Relaxed crystal structures

Li8N2Te (I41md), relaxed in HSE06:
{"group": "I4_1md", "cell": {"a": 7.134, "c": 10.141}, "sites": [["Li", "4a", 0, 0, 0], ["Li", "4a", 0, 0, 0.4173], ["Li", "8b", 0, 0.1544, 0.1842], ["Li", "16c", 0.186, 0.2459, 0.5471], ["N", "8b", 0, 0.2689, 0.3759], ["Te", "4a", 0, 0, 0.7296]]}

Li2Te (Fm-3m), relaxed in HSE06:
{"group": "Fm-3m", "cell": {"a": 6.481}, "sites": [["Te", "4a", 0, 0, 0], ["Li", "8c", 0.25, 0.25, 0.25]]}

Li3N (P6/mmm), relaxed in HSE06:
{"group": "P6/mmm", "cell": {"a": 3.595, "c": 3.839}, "sites": [["N", "1a", 0, 0, 0], ["Li", "1b", 0, 0, 0.5], ["Li", "2c", "1/3", "2/3", 0]]}

Li15(N3)Te7 (Cm), relaxed in HSE06:
{"group": "Im", "cell": {"a": 9.147, "b": 8.959, "c": 13.424, "beta": 91.81}, "sites": [["N", "2a", 0.975, 0, 0.09], ["N", "2a", 1.0184, 0, 0.0094], ["N", "2a", 0.0604, 0, 0.9282], ["Te", "2a", 0.5297, 0, 1.001], ["Te", "2a", 0.0166, 0, 0.5094], ["Te", "2a", 0.5171, 0, 0.5085], ["Te", "4b", 0.2679, 0.2477, 0.2577], ["Te", "4b", 0.7665, 0.2497, 0.2579], ["Li", "2a", 0.2672, 0, 0.3808], ["Li", "2a", 0.2673, 0, 0.6304], ["Li", "2a", 0.2748, 0, 0.8782], ["Li", "2a", 0.7626, 0, 0.14], ["Li", "2a", 0.7662, 0, 0.3866], ["Li", "2a", 0.7691, 0, 0.633], ["Li", "2a", 0.7297, 0, 0.8576], ["Li", "4b", 0.0154, 0.2366, 0.1486], ["Li", "4b", 0.0227, 0.2457, 0.3839], ["Li", "4b", 1.0046, 0.2607, 0.6292], ["Li", "4b", 0.021, 0.2457, 0.868]]}

Li28Te17 (I-43m), relaxed in HSE06:
{"group": "I-43m", "cell": {"a": 12.924}, "sites": [["Te", "2a", 0, 0, 0], ["Te", "12e", 0.2401, 0, 0], ["Te", "8c", 0.2507, 0.2507, 0.2507], ["Te", "12d", 0.25, 0.5, 0], ["Li", "8c", 0.134, 0.134, 0.134], ["Li", "24g", 0.1281, 0.1281, 0.3743], ["Li", "24g", 0.3742, 0.3742, 0.1346]]}

Li7NTe2 (Fd-3m), relaxed in HSE06:
{"group": "Fd-3m", "origin": 2, "cell": {"a": 11.391}, "sites": [["Te", "16c", 0, 0, 0], ["N", "8b", 0.375, 0.375, 0.375], ["Li", "8a", 0.125, 0.125, 0.125], ["Li", "48f", 0.4478, 0.125, 0.125]]}

Li2Te (Fd-3m), relaxed in r2SCAN:
{"group": "Fd-3m", "origin": 2, "cell": {"a": 12.245}, "sites": [["Te", "16c", 0, 0, 0], ["Te", "8b", 0.375, 0.375, 0.375], ["Li", "48f", 0.3775, 0.125, 0.125]]}

Li2Te (Pn-3m), relaxed in r2SCAN:
{"group": "Pn-3m", "origin": 2, "cell": {"a": 6.012}, "sites": [["Te", "2a", 0.25, 0.25, 0.25], ["Li", "4b", 0, 0, 0]]}

Li2Te (F-43m), relaxed in HSE06:
{"group": "F-43m", "cell": {"a": 6.295}, "sites": [["Te", "4a", 0, 0, 0], ["Li", "4b", 0.5, 0.5, 0.5], ["Li", "4c", 0.25, 0.25, 0.25]]}

Li2Te (P-43m), relaxed in r2SCAN:
{"group": "P-43m", "cell": {"a": 6.417}, "sites": [["Te", "4e", 0.2492, 0.2492, 0.2492], ["Li", "1a", 0, 0, 0], ["Li", "3d", 0.5, 0, 0], ["Li", "4e", 0.6812, 0.6812, 0.6812]]}

Li2Te (P-43m), relaxed in HSE06:
{"group": "P-43m", "cell": {"a": 6.377}, "sites": [["Te", "4e", 0.2495, 0.2495, 0.2495], ["Li", "1a", 0, 0, 0], ["Li", "3d", 0.5, 0, 0], ["Li", "4e", 0.6824, 0.6824, 0.6824]]}
